Relaxed crystal structures

Hf2Ga2C (P-3m1), relaxed in r2SCAN:
{"group": "P-3m1", "cell": {"a": 3.304, "c": 8.546}, "sites": [["C", "1a", 0, 0, 0], ["Hf", "2d", "1/3", "2/3", 0.1454], ["Ga", "2d", "2/3", "1/3", 0.3965]]}

Hf4Ga2C3 (P-3m1), relaxed in r2SCAN:
{"group": "P-3m1", "cell": {"a": 3.287, "c": 14.387}, "sites": [["C", "1a", 0, 0, 0], ["Hf", "2d", "1/3", "2/3", 0.0897], ["C", "2d", "2/3", "1/3", 0.1905], ["Hf", "2c", 0, 0, 0.2693], ["Ga", "2d", "1/3", "2/3", 0.4298]]}

Hf4Ga2C3 (R-3m), relaxed in r2SCAN:
{"group": "R-3m", "cell": {"a": 3.298, "c": 41.682}, "sites": [["C", "3a", 0, 0, 0], ["Hf", "6c", 0, 0, 0.3023], ["C", "6c", 0, 0, 0.3986], ["Hf", "6c", 0, 0, 0.0933], ["Ga", "6c", 0, 0, 0.1882]]}

Hf4Zn2C3 (R-3m), relaxed in PBEsol:
{"group": "R-3m", "cell": {"a": 3.276, "c": 41.27}, "sites": [["C", "3a", 0, 0, 0], ["Hf", "6c", 0, 0, 0.3023], ["C", "6c", 0, 0, 0.3989], ["Hf", "6c", 0, 0, 0.0935], ["Zn", "6c", 0, 0, 0.1876]]}

Hf3WC4 (Pm-3m), relaxed in PBEsol:
{"group": "Pm-3m", "cell": {"a": 4.525}, "sites": [["W", "1a", 0, 0, 0], ["Hf", "3c", 0, 0.5, 0.5], ["C", "1b", 0.5, 0.5, 0.5], ["C", "3d", 0.5, 0, 0]]}

Hf2Nb2C3 (P4/mmm), relaxed in r2SCAN:
{"group": "P4/mmm", "cell": {"a": 4.595, "c": 4.43}, "sites": [["Nb", "2f", 0, 0.5, 0], ["Hf", "1b", 0, 0, 0.5], ["Hf", "1d", 0.5, 0.5, 0.5], ["C", "1c", 0.5, 0.5, 0], ["C", "2e", 0, 0.5, 0.5]]}

Hf2Nb3C4 (C2/m), relaxed in r2SCAN:
{"group": "C2/m", "cell": {"a": 10.744, "b": 3.229, "c": 7.868, "beta": 121.56}, "sites": [["Nb", "2c", 0, 0, 0.5], ["Nb", "4i", 0.6101, 0, 0.8873], ["Hf", "4i", 0.1968, 0, 0.2982], ["C", "4i", 0.2022, 0, 0.8032], ["C", "4i", 0.4023, 0, 0.6004]]}

Hf2Mo3C4 (C2/m), relaxed in PBEsol:
{"group": "C2/m", "cell": {"a": 10.589, "b": 3.12, "c": 7.856, "beta": 123.78}, "sites": [["Mo", "2c", 0, 0, 0.5], ["Mo", "4i", 0.6182, 0, 0.8818], ["Hf", "4i", 0.1875, 0, 0.2891], ["C", "4i", 0.2081, 0, 0.8013], ["C", "4i", 0.4049, 0, 0.5983]]}

Hf2NbMo2C4 (C2/m), relaxed in PBEsol:
{"group": "C2/m", "cell": {"a": 10.6, "b": 3.151, "c": 7.851, "beta": 123.09}, "sites": [["Nb", "2c", 0, 0, 0.5], ["Mo", "4i", 0.6168, 0, 0.8845], ["Hf", "4i", 0.1903, 0, 0.2905], ["C", "4i", 0.2075, 0, 0.8047], ["C", "4i", 0.4034, 0, 0.6006]]}

Hf3Mo2C4 (C2/m), relaxed in PBEsol:
{"group": "C2/m", "cell": {"a": 10.69, "b": 3.186, "c": 7.846, "beta": 122.77}, "sites": [["Hf", "2c", 0, 0, 0.5], ["Mo", "4i", 0.6145, 0, 0.8837], ["Hf", "4i", 0.1921, 0, 0.2902], ["C", "4i", 0.2079, 0, 0.8098], ["C", "4i", 0.4027, 0, 0.6052]]}

Hf3Mo2C4 (C2/m), relaxed in r2SCAN:
{"group": "C2/m", "cell": {"a": 10.772, "b": 3.211, "c": 7.903, "beta": 122.93}, "sites": [["Hf", "2c", 0, 0, 0.5], ["Mo", "4i", 0.6155, 0, 0.8832], ["Hf", "4i", 0.1915, 0, 0.2903], ["C", "4i", 0.2088, 0, 0.8097], ["C", "4i", 0.4028, 0, 0.6053]]}

Hf3Mo2C4 (P-3m1), relaxed in r2SCAN:
{"group": "P-3m1", "cell": {"a": 3.194, "c": 12.682}, "sites": [["Hf", "1a", 0, 0, 0], ["C", "2d", "1/3", "2/3", 0.1073], ["Hf", "2d", "2/3", "1/3", 0.212], ["C", "2c", 0, 0, 0.324], ["Mo", "2d", "1/3", "2/3", 0.4101]]}

Hf3Mo2C4 (R-3m), relaxed in r2SCAN:
{"group": "R-3m", "cell": {"a": 3.185, "c": 38.172}, "sites": [["Hf", "3a", 0, 0, 0], ["C", "6c", 0, 0, 0.2976], ["Hf", "6c", 0, 0, 0.4037], ["C", "6c", 0, 0, 0.1079], ["Mo", "6c", 0, 0, 0.197]]}
